Relaxed surfaces of CrB3 (R-3m)

Miller indices refer to the conventional cell with roughly a = 2.9 Å, c = 24.2 Å. A slab's termination, or an adsorbate's site, needn't be the most stable one. Unless it was free, the lattice is the bulk crystal's, which may come from another functional.

A (10-14) slab (30 B and 10 Cr atoms), relaxed in r2SCAN:
40
Lattice="2.9129 0 0 0 8.6994 0 0 0 25.3047" pbc="T T F"
B 0 4.956 7.286
Cr 1.456 6.497 7.574
B 0 8.035 7.571
B 0 3.367 7.888
B 1.456 8.582 8.1
B 1.456 4.501 8.177
Cr 0 1.353 8.699
B 1.456 2.928 8.814
B 1.456 5.827 9.508
Cr 0 7.41 9.744
B 1.456 0.334 9.87
B 1.456 4.242 10.168
B 0 5.442 10.549
B 0 0.644 10.689
Cr 1.456 2.282 10.949
B 0 3.879 11.203
B 0 6.781 11.794
Cr 1.456 8.372 12.015
B 0 1.316 12.251
B 0 5.211 12.455
B 1.456 6.414 12.85
B 1.456 1.611 13.054
Cr 0 3.254 13.29
B 1.456 4.845 13.511
B 1.456 7.746 14.102
Cr 0 0.644 14.356
B 1.456 2.282 14.616
B 1.456 6.183 14.756
B 0 7.384 15.137
B 0 2.592 15.435
Cr 1.456 4.216 15.561
B 0 5.799 15.797
B 0 8.697 16.491
Cr 1.456 1.573 16.606
B 0 7.124 17.128
B 0 3.044 17.205
B 1.456 8.258 17.417
B 1.456 3.59 17.734
Cr 0 5.129 17.73
B 1.456 6.67 18.019

A (2 0 -2 11) slab (60 B and 20 Cr atoms), relaxed in r2SCAN with the first 28 atoms held:
80
Lattice="2.9129 0 0 -1.4565 18.5208 0 0 0 25.2147" pbc="T T F"
B 0 7.052 10.664
Cr 1.456 8.673 10.7
B 0 10.327 10.717
B 1.456 15.458 10.671
B 0 5.582 11.511
B 1.456 10.714 11.465
Cr 0 12.367 11.482
B 1.456 13.989 11.518
Cr 1.456 0.043 11.793
B 0 1.696 11.81
B 1.456 6.828 11.764
B 1.456 16.942 11.757
B 1.456 2.083 12.558
Cr 0 3.737 12.575
B 1.456 5.358 12.611
B 1.456 15.473 12.604
B 1.456 8.312 12.849
Cr 0 9.933 12.885
B 1.456 11.587 12.903
B 0 16.718 12.857
B 1.456 6.842 13.697
B 0 11.974 13.65
Cr 1.456 13.627 13.668
B 0 15.249 13.704
B 0 8.088 13.949
B 0 18.202 13.942
Cr 0 1.303 13.978
B 1.456 2.956 13.996
B 0 3.346 7.399
B 1.456 17.675 7.401
B 1.456 4.373 7.501
B 1.456 14.576 7.515
Cr 0 16.14 7.61
B 0 18.291 7.847
B 1.456 2.825 8.077
Cr 0 1.257 8.3
B 1.456 13.066 8.307
B 1.456 5.844 8.392
B 0 14.226 8.449
B 1.456 9.045 8.508
Cr 0 7.533 8.69
B 0 9.646 8.993
B 1.456 4.376 9.338
B 0 12.745 9.279
Cr 1.456 11.176 9.387
B 0 5.616 9.549
B 1.456 0.417 9.579
B 0 15.714 9.605
Cr 1.456 17.306 9.656
B 0 0.847 10.333
Cr 1.456 2.501 10.419
B 0 4.139 10.402
B 0 14.216 10.453
Cr 1.456 4.992 14.728
B 0 3.365 14.787
B 0 6.596 14.787
B 0 16.73 14.771
B 0 9.524 15.043
B 1.456 17.973 15.004
Cr 1.456 11.15 15.08
B 0 12.836 15.107
Cr 0 14.875 15.807
B 1.456 13.248 15.88
B 1.456 16.478 15.85
B 0 8.109 15.971
Cr 1.456 2.502 16.081
B 0 0.929 16.174
B 1.456 9.302 16.216
B 0 4.033 16.49
Cr 0 6.158 16.782
B 1.456 7.715 16.89
B 1.456 4.635 16.962
B 1.456 17.969 16.999
B 1.456 10.774 17.141
B 1.456 0.61 17.151
Cr 0 12.398 17.155
B 1.456 13.925 17.563
Cr 1.456 16.064 17.852
B 0 17.632 17.945
B 0 14.55 18.029

A (10-17) slab (36 B and 12 Cr atoms), relaxed in r2SCAN with the first 18 atoms held:
48
Lattice="2.9129 0 0 -1.4565 9.9505 0 0 0 25.8741" pbc="T T F"
B 1.456 1.131 10.598
B 1.456 5.986 11.208
Cr 0 4.341 11.372
B 1.456 2.726 11.514
B 0 9.714 11.602
Cr 1.456 8.098 11.744
B 0 6.453 11.908
B 1.456 1.358 12.518
B 0 2.623 12.632
B 0 7.479 13.242
Cr 1.456 5.833 13.406
B 0 4.218 13.548
B 0 1.256 13.636
Cr 0 9.591 13.778
B 1.456 7.946 13.942
B 0 2.85 14.552
B 1.456 4.116 14.666
B 1.456 8.971 15.276
B 1.456 2.951 7.128
Cr 0 1.466 7.461
B 0 3.621 7.525
B 0 9.857 7.523
B 0 6.798 7.61
Cr 1.457 5.182 7.773
B 0 8.36 8.374
B 1.456 9.57 8.482
B 0 4.468 9.132
Cr 1.457 2.862 9.372
B 0 1.254 9.492
B 1.456 8.27 9.563
Cr 0 6.647 9.703
B 1.456 4.968 9.854
B 1.457 9.822 10.505
Cr 0 7.297 15.404
B 1.457 5.668 15.608
B 1.457 2.72 15.656
Cr 0 1.135 15.778
B 0 9.46 16.01
B 1.456 4.289 16.608
B 0 5.552 16.687
Cr 1.456 8.761 17.366
B 1.456 0.331 17.669
Cr 1.457 2.481 17.673
B 0 4.189 17.784
B 0 7.227 17.766
B 0 0.996 18.036
B 0 5.751 18.511
B 1.457 6.778 18.497

A (01-15) slab (30 B and 10 Cr atoms), relaxed in r2SCAN:
40
Lattice="2.9129 0 0 1.4565 9.0578 0 0 0 25.0645" pbc="T T F"
B 1.456 3.501 7.626
B 2.913 4.271 7.558
B 1.456 7.502 7.611
Cr 2.913 8.978 7.81
B 2.913 6.896 8.104
B 1.456 1.937 8.559
Cr 1.456 5.424 8.579
B 2.913 0.927 8.931
B 1.456 3.392 9.417
B 2.913 2.377 9.829
Cr 1.456 7.981 9.813
B 2.913 6.383 9.881
B 1.456 5.943 10.643
B 2.913 0.785 10.815
Cr 2.913 4.296 10.776
B 2.913 8.809 11.199
B 2.913 2.277 11.627
B 1.456 1.239 12.032
Cr 2.913 6.789 12.069
B 1.456 5.183 12.166
B 2.913 4.735 12.899
Cr 1.456 3.13 12.996
B 2.913 8.68 13.032
B 1.456 7.641 13.438
B 1.457 1.11 13.866
B 2.913 0.076 14.25
Cr 1.456 5.622 14.288
B 2.913 3.975 14.422
B 1.457 3.536 15.184
B 1.457 7.541 15.236
Cr 2.913 1.938 15.251
B 2.913 6.527 15.647
B 1.457 8.992 16.134
Cr 2.913 4.494 16.486
B 2.913 7.982 16.505
B 1.457 3.023 16.96
Cr 1.457 0.941 17.255
B 2.913 6.417 17.439
B 2.913 2.417 17.453
B 1.457 5.648 17.507
